Relaxed surfaces of Sc2Hf3P6 (C2/m)

Miller indices refer to the conventional cell with roughly a = 6.4 Å, b = 11.1 Å, c = 6.4 Å, beta = 109.5°. A slab's termination, or an adsorbate's site, needn't be the most stable one. Unless it was free, the lattice is the bulk crystal's, which may come from another functional.

A (131) slab (12 Hf, 24 P and 8 Sc atoms), relaxed in r2SCAN:
44
Lattice="8.3327 0 0 3.3942 9.9591 0 0 0 22.9138" pbc="T T F"
P 7.03 8.667 7.171
P 1.995 1.993 7.438
P 8.653 5.373 7.443
P 7.05 0.391 7.46
P 5.441 3.715 7.464
P 3.76 7.071 7.508
Sc 4.502 1.199 7.578
Sc 9.511 7.842 7.611
Hf 7.902 2.905 7.66
Hf 6.225 6.223 7.665
Hf 4.63 9.507 7.687
Sc 2.054 2.071 10.113
Hf 5.372 3.715 10.094
P 2.915 4.553 10.145
Sc 8.753 5.379 10.115
Hf 3.733 7.022 10.123
Hf 7.025 0.388 10.157
P 4.56 1.22 10.162
P 7.872 2.876 10.158
P 6.223 6.21 10.164
P 9.58 7.882 10.179
P 4.59 9.517 10.177
P 2.088 2.081 12.736
P 5.431 3.717 12.735
P 8.787 5.389 12.75
P 7.057 0.419 12.751
Hf 4.592 1.251 12.757
Hf 2.945 4.576 12.791
Sc 6.258 6.219 12.799
P 3.763 7.046 12.769
Hf 9.639 7.884 12.82
P 7.139 8.723 12.756
Sc 4.624 9.528 12.801
Hf 2.048 2.092 15.227
Hf 8.786 5.375 15.249
Sc 7.115 0.441 15.335
Sc 5.499 3.756 15.303
Hf 7.108 8.693 15.254
P 2.918 4.528 15.406
P 4.566 1.248 15.454
P 6.357 6.226 15.471
P 9.57 7.883 15.45
P 4.683 9.606 15.475
P 7.981 2.932 15.743

A (10-1) slab (12 Hf, 24 P and 8 Sc atoms), relaxed in r2SCAN:
44
Lattice="7.4714 0 0 0 11.1016 0 0 0 22.9118" pbc="T T F"
P 1.898 0 7.134
P 1.914 3.676 7.447
P 1.914 7.426 7.447
P 5.579 0 7.504
P 5.517 3.649 7.453
P 5.517 7.453 7.453
Sc 0.029 1.86 7.597
Hf 3.715 5.551 7.636
Sc 0.029 9.241 7.597
Hf 3.672 1.829 7.684
Hf 3.672 9.272 7.684
Sc 1.826 3.697 10.109
Hf 5.593 3.71 10.095
P 3.732 5.551 10.13
P 7.418 5.551 10.135
Sc 1.826 7.405 10.109
Hf 5.593 7.391 10.095
Hf 5.596 0 10.166
P 3.715 1.832 10.183
P 7.435 1.844 10.17
P 3.715 9.27 10.183
P 7.435 9.257 10.17
P 1.807 3.719 12.729
P 5.559 3.706 12.742
Hf 7.398 5.551 12.745
P 1.807 7.383 12.729
P 5.559 7.395 12.742
P 1.791 0 12.782
P 5.575 0 12.777
Hf 7.401 1.841 12.817
Sc 3.696 1.854 12.802
Sc 3.696 9.247 12.802
Hf 7.401 9.261 12.817
Hf 1.85 3.721 15.228
Hf 1.85 7.38 15.228
Hf 1.807 0 15.276
Sc 5.493 3.691 15.315
Sc 5.493 7.411 15.315
P 7.415 5.551 15.407
P 0.005 1.902 15.459
P 3.608 1.875 15.465
P 0.005 9.2 15.459
P 3.608 9.227 15.465
P 3.624 5.551 15.778
